Relaxed crystal structures

TiRh3 (Pm-3m), relaxed in r2SCAN:
{"group": "Pm-3m", "cell": {"a": 3.821}, "sites": [["Ti", "1a", 0, 0, 0], ["Rh", "3c", 0, 0.5, 0.5]]}

Ti3Pt5 (Ibam), relaxed in r2SCAN:
{"group": "Ibam", "cell": {"a": 10.984, "b": 5.449, "c": 8.222}, "sites": [["Ti", "4a", 0, 0, 0.25], ["Ti", "8j", 0.1456, 0.2919, 0], ["Pt", "4b", 0.5, 0, 0.25], ["Pt", "8f", 0.243, 0, 0.25], ["Pt", "8j", 0.103, 0.7888, 0]]}

Ti3Pt11H2 (C222), relaxed in r2SCAN:
{"group": "C222", "cell": {"a": 3.931, "b": 28.303, "c": 3.951}, "sites": [["Ti", "2a", 0, 0, 0], ["Ti", "4g", 0, 0.1402, 0], ["Pt", "2c", 0.5, 0, 0.5], ["Pt", "4h", 0, 0.0681, 0.5], ["Pt", "4g", 0, 0.5681, 0], ["Pt", "4h", 0, 0.6365, 0.5], ["Pt", "4h", 0, 0.2056, 0.5], ["Pt", "4g", 0, 0.704, 0], ["H", "4k", 0.25, 0.25, 0.25]]}

Ti3Ir9Pt6H2 (C222), no spin, relaxed in r2SCAN:
{"group": "C222", "cell": {"a": 3.885, "b": 36.028, "c": 3.873}, "sites": [["Ti", "2a", 0, 0, 0], ["Ti", "4g", 0, 0.1066, 0], ["Ir", "2c", 0.5, 0, 0.5], ["Ir", "4h", 0, 0.0529, 0.5], ["Ir", "4g", 0, 0.5527, 0], ["Pt", "4h", 0, 0.6065, 0.5], ["Ir", "4h", 0, 0.1583, 0.5], ["Ir", "4g", 0, 0.6591, 0], ["Pt", "4g", 0, 0.2164, 0], ["Pt", "4h", 0, 0.7125, 0.5], ["H", "4k", 0.25, 0.25, 0.247]]}

Ti3Rh9Pt6H2 (C222), relaxed in r2SCAN:
{"group": "C222", "cell": {"a": 3.881, "b": 35.379, "c": 3.873}, "sites": [["Ti", "2a", 0, 0, 0], ["Ti", "4g", 0, 0.1133, 0], ["Rh", "2c", 0.5, 0, 0.5], ["Pt", "4h", 0, 0.0548, 0.5], ["Pt", "4g", 0, 0.5548, 0], ["Pt", "4h", 0, 0.6108, 0.5], ["Rh", "4h", 0, 0.164, 0.5], ["Rh", "4g", 0, 0.6647, 0], ["Rh", "4g", 0, 0.22, 0], ["Rh", "4h", 0, 0.7164, 0.5], ["H", "4k", 0.25, 0.25, 0.2641]]}

Ti3Rh9Pt6H2 (C2), relaxed in r2SCAN:
{"group": "C2", "cell": {"a": 3.865, "b": 35.583, "c": 3.87, "beta": 90.09}, "sites": [["Pt", "2a", 0, 0.5, 0], ["Pt", "2b", 0, 0, 0.5], ["Ti", "2a", 0, 0.0538, 0], ["Rh", "2b", 0, 0.554, 0.5], ["Pt", "2b", 0, 0.1079, 0.5], ["Rh", "2a", 0, 0.6077, 0], ["Ti", "2a", 0, 0.1617, 0], ["Rh", "2b", 0, 0.6617, 0.5], ["Pt", "2b", 0, 0.2148, 0.5], ["Pt", "2a", 0, 0.717, 0], ["Rh", "2a", 0, 0.2735, 0], ["Rh", "2b", 0, 0.7719, 0.5], ["Ti", "2b", 0, 0.3243, 0.5], ["Pt", "2a", 0, 0.8252, 0], ["Rh", "2a", 0, 0.3785, 0], ["Rh", "2b", 0, 0.8786, 0.5], ["Rh", "2b", 0, 0.4339, 0.5], ["Rh", "2a", 0, 0.9291, 0], ["H", "4c", 0.2542, 0.4636, 0.2454]]}
